Relaxed structures from a DFT study of a 5-layer stack of WSe2 in AbA BcB CaC AcA CbC stacking; sites lettered from the bottom, anions in capitals

They can include metastable forms, forms that only their symmetry keeps from distorting, and reference structures, such as a clean host or a free molecule. Many lattices were held, and may come from another functional.

A free-standing sheet (10 Se and 5 W atoms), relaxed in r2SCAN+rVV10:
15
Lattice="2.8606 -1.6516 0 2.8606 1.6516 0 0 0 44" pbc="T T F"
Se 0 0 7.117
W 1.907 0 8.784
Se 0 0 10.452
Se 1.907 0 13.731
W 3.814 0 15.397
Se 1.907 0 17.066
Se 3.814 0 20.337
W 0 0 22.004
Se 3.814 0 23.672
Se 0 0 26.931
W 3.814 0 28.599
Se 0 0 30.267
Se 3.814 0 33.547
W 1.907 0 35.214
Se 3.814 0 36.881

A free-standing sheet (10 Se and 5 W atoms), relaxed in rev-vdW-DF2:
15
Lattice="2.857 -1.6495 0 2.857 1.6495 0 0 0 44" pbc="T T F"
Se 0 0 7.194
W 1.905 0 8.88
Se 0 0 10.569
Se 1.905 0 13.753
W 3.809 0 15.44
Se 1.905 0 17.129
Se 3.809 0 20.314
W 0 0 22.002
Se 3.809 0 23.691
Se 0 0 26.868
W 3.809 0 28.557
Se 0 0 30.246
Se 3.809 0 33.432
W 1.905 0 35.119
Se 3.809 0 36.806

A free-standing sheet (10 Se and 5 W atoms), relaxed in optB86b-vdW:
15
Lattice="2.855 -1.6483 0 2.855 1.6483 0 0 0 44" pbc="T T F"
Se 0 0 7.167
W 1.903 0 8.853
Se 0 0 10.542
Se 1.903 0 13.74
W 3.807 0 15.428
Se 1.903 0 17.117
Se 3.807 0 20.315
W 0 0 22.003
Se 3.807 0 23.692
Se 0 0 26.88
W 3.807 0 28.569
Se 0 0 30.258
Se 3.807 0 33.457
W 1.903 0 35.145
Se 3.807 0 36.833

A free-standing sheet (10 Se and 5 W atoms), relaxed in LDA:
15
Lattice="2.8167 -1.6262 0 2.8167 1.6262 0 0 0 44" pbc="T T F"
Se 0 0 7.477
W 1.878 0 9.147
Se 0 0 10.821
Se 1.878 0 13.9
W 3.756 0 15.572
Se 1.878 0 17.246
Se 3.756 0 20.333
W 0 0 22.005
Se 3.756 0 23.679
Se 0 0 26.75
W 3.756 0 28.423
Se 0 0 30.096
Se 3.756 0 33.179
W 1.878 0 34.851
Se 3.756 0 36.522
